Relaxed point defects in CoGaGe2 (Cmcm)

Each is one defect in a periodic cell, named by the atoms that it adds and removes. Nearby atoms may have rearranged, and its site needn't be the most stable one. Unless it was free, the lattice is the bulk crystal's, which may come from another functional.

Zn in place of one Co atom (Co15Ga16Ge32Zn), relaxed in r2SCAN:
64
Lattice="7.3707 0 -7.6012 -7.3707 -8.4904 0 -14.7414 -16.9809 -15.2024" pbc="T T T"
Zn -14.736 -23.698 -20.901
Ga -12.67 -21.76 -20.902
Ge -16.672 -24.248 -19.254
Ge -11.043 -19.986 -19.335
Ge -9.204 -18.206 -18.652
Ge -14.737 -22.404 -18.594
Co -16.572 -23.036 -17.076
Ga -12.904 -20.605 -17.113
Co -11.052 -18.85 -17.102
Ga -11.052 -16.396 -17.101
Ga -7.367 -16.364 -17.128
Co -5.535 -14.545 -17.074
Ge -18.4 -22.427 -15.585
Ge -12.898 -18.207 -15.553
Ge -9.206 -18.196 -15.555
Ge -7.368 -13.97 -15.536
Ge -14.737 -20.035 -14.868
Ge -12.804 -15.758 -14.949
Ge -9.218 -15.767 -14.854
Ge -3.689 -11.497 -14.867
Co -16.581 -19.429 -13.302
Ga -14.735 -17.738 -13.301
Ga -11.063 -17.584 -13.301
Co -7.367 -15.164 -13.3
Co -11.028 -15.144 -13.301
Ga -9.202 -13.356 -13.3
Ga -5.53 -13.354 -13.3
Co -5.522 -10.937 -13.302
Ge -12.803 -15.759 -11.651
Ge -9.218 -15.767 -11.747
Ge -7.366 -11.544 -11.735
Ge -3.69 -11.497 -11.735
Ge -7.369 -13.97 -11.065
Ge -11.03 -13.936 -11.017
Ge -5.527 -9.717 -11.049
Ge -1.836 -9.707 -11.047
Co -9.202 -14.546 -9.525
Ga -9.2 -12.115 -9.489
Ga -5.534 -12.114 -9.489
Co -3.681 -10.359 -9.499
Co -7.366 -10.3 -9.509
Ga -3.681 -7.905 -9.501
Ga 0.003 -7.873 -9.474
Co 1.836 -6.055 -9.526
Ge -11.077 -13.937 -7.981
Ge -5.528 -9.704 -7.954
Ge 0.003 -5.424 -8.005
Ge -1.833 -9.716 -7.949
Ge -5.517 -7.276 -7.251
Ge -1.931 -7.267 -7.347
Ge 3.698 -3.005 -7.266
Ge -7.367 -11.511 -7.217
Co -9.23 -10.88 -5.699
Ga -7.367 -9.09 -5.7
Ga -3.672 -9.093 -5.699
Co -3.707 -6.653 -5.7
Ga -2.058 -4.782 -5.7
Co 1.867 -2.388 -5.699
Ge 0.004 -3.02 -4.181
Ge -5.517 -7.276 -4.147
Ge -3.706 -5.446 -3.418
Ge 1.843 -1.215 -3.445
Ga -1.83 -3.625 -1.91
Co 0.004 -1.809 -1.889

Zn in place of one Ga atom (Co16Ga15Ge32Zn), relaxed in r2SCAN:
64
Lattice="7.3707 0 -7.6012 -7.3707 -8.4904 0 -14.7414 -16.9809 -15.2024" pbc="T T T"
Co -14.736 -23.661 -20.902
Ga -12.883 -21.858 -20.902
Ge -16.579 -24.251 -19.349
Ge -11.042 -20.019 -19.344
Ge -14.737 -22.424 -18.662
Ge -9.21 -18.193 -18.645
Co -16.578 -23.037 -17.106
Ga -12.903 -20.604 -17.112
Co -11.051 -18.794 -17.1
Ga -11.052 -16.363 -17.102
Ga -7.367 -16.355 -17.095
Co -5.528 -14.547 -17.106
Ge -18.407 -22.453 -15.551
Ge -12.894 -18.193 -15.556
Ge -7.367 -13.941 -15.551
Ge -9.206 -18.202 -15.53
Ge -14.738 -19.996 -14.857
Ge -12.895 -15.761 -14.854
Ge -3.692 -11.529 -14.859
Ge -9.188 -15.775 -14.828
Co -16.578 -19.401 -13.301
Ga -14.736 -17.596 -13.301
Ga -11.049 -17.606 -13.301
Co -11.05 -15.173 -13.301
Co -7.368 -15.086 -13.301
Ga -9.207 -13.34 -13.301
Ga -5.527 -13.34 -13.301
Co -5.527 -10.91 -13.301
Ge -9.188 -15.775 -11.773
Ge -12.895 -15.761 -11.747
Ge -7.368 -11.506 -11.745
Ge -3.692 -11.529 -11.743
Ge -11.036 -13.962 -11.05
Ge -7.367 -13.942 -11.051
Ge -1.835 -9.711 -11.071
Ge -5.524 -9.703 -11.045
Co -9.207 -14.546 -9.495
Ga -9.202 -12.113 -9.489
Ga -5.532 -12.113 -9.49
Co -7.366 -10.297 -9.497
Co -3.681 -10.303 -9.501
Ga -3.682 -7.872 -9.5
Ga 0.004 -7.865 -9.505
Co 1.843 -6.056 -9.496
Ge -1.84 -9.703 -7.956
Ge -11.068 -13.963 -7.949
Ge -5.527 -9.711 -7.928
Ge 0.004 -5.443 -7.939
Ge -1.837 -7.27 -7.253
Ge 3.699 -3.039 -7.258
Ge -7.366 -11.488 -7.213
Ge -5.547 -7.286 -7.226
Co -9.249 -10.957 -5.7
Zn -7.37 -9.072 -5.699
Ga -3.682 -9.116 -5.7
Co -3.683 -6.683 -5.699
Ga -1.85 -4.877 -5.7
Co 1.887 -2.466 -5.7
Ge -5.547 -7.285 -4.173
Ge 0.005 -2.998 -4.187
Ge 1.844 -1.221 -3.47
Ge -3.698 -5.471 -3.45
Ga -1.831 -3.623 -1.91
Co 0.004 -1.806 -1.902

Zn in place of one Ge atom (Co16Ga16Ge31Zn), relaxed in r2SCAN:
64
Lattice="7.3707 0 -7.6012 -7.3707 -8.4904 0 -14.7414 -16.9809 -15.2024" pbc="T T T"
Co -14.738 -23.68 -20.977
Ga -12.968 -21.842 -20.844
Ge -11.05 -20.015 -19.362
Ge -16.531 -24.194 -19.328
Ge -9.215 -18.167 -18.665
Zn -14.738 -22.43 -18.616
Ga -7.369 -16.308 -17.157
Ga -12.933 -20.654 -17.145
Co -11.055 -18.799 -17.119
Ga -11.062 -16.37 -17.098
Co -16.662 -23.074 -17.042
Co -5.442 -14.585 -17.041
Ge -12.882 -18.205 -15.56
Ge -9.207 -18.185 -15.558
Ge -7.367 -13.969 -15.613
Ge -18.444 -22.432 -15.514
Ge -14.737 -20.024 -14.868
Ge -12.88 -15.768 -14.852
Ge -3.67 -11.512 -14.856
Ge -9.217 -15.761 -14.839
Co -16.577 -19.415 -13.31
Ga -14.737 -17.604 -13.317
Ga -11.059 -17.587 -13.288
Co -11.054 -15.165 -13.277
Co -7.367 -15.169 -13.299
Ga -9.203 -13.357 -13.309
Ga -5.529 -13.357 -13.309
Co -5.527 -10.925 -13.311
Ge -3.683 -11.524 -11.761
Ge -9.206 -15.771 -11.743
Ge -12.944 -15.704 -11.726
Ge -7.367 -11.5 -11.745
Ge -7.366 -13.944 -11.061
Ge -5.519 -9.677 -11.063
Ge -1.821 -9.72 -11.055
Ge -11.046 -13.957 -11.048
Co -9.196 -14.54 -9.502
Ga -9.216 -12.105 -9.507
Ga -5.517 -12.106 -9.506
Co -7.367 -10.282 -9.505
Co -3.679 -10.309 -9.517
Ga -3.673 -7.88 -9.496
Ga 0.004 -7.861 -9.492
Co 1.834 -6.049 -9.502
Ge -5.526 -9.695 -7.957
Ge -1.851 -9.714 -7.958
Ge 0.004 -5.459 -7.955
Ge -11.03 -13.941 -7.914
Ge -7.366 -11.509 -7.257
Ge -1.854 -7.277 -7.251
Ge 3.678 -3.022 -7.255
Ge -5.517 -7.27 -7.239
Co -9.217 -10.907 -5.712
Ga -7.366 -9.116 -5.702
Ga -3.675 -9.096 -5.687
Co -3.68 -6.674 -5.676
Co 1.856 -2.416 -5.713
Ga -1.766 -4.861 -5.641
Ge -5.528 -7.28 -4.142
Ge 0.005 -3.064 -4.149
Ge 1.829 -1.229 -3.455
Ge -3.687 -5.466 -3.446
Ga -1.805 -3.672 -1.941
Co 0.004 -1.789 -1.87
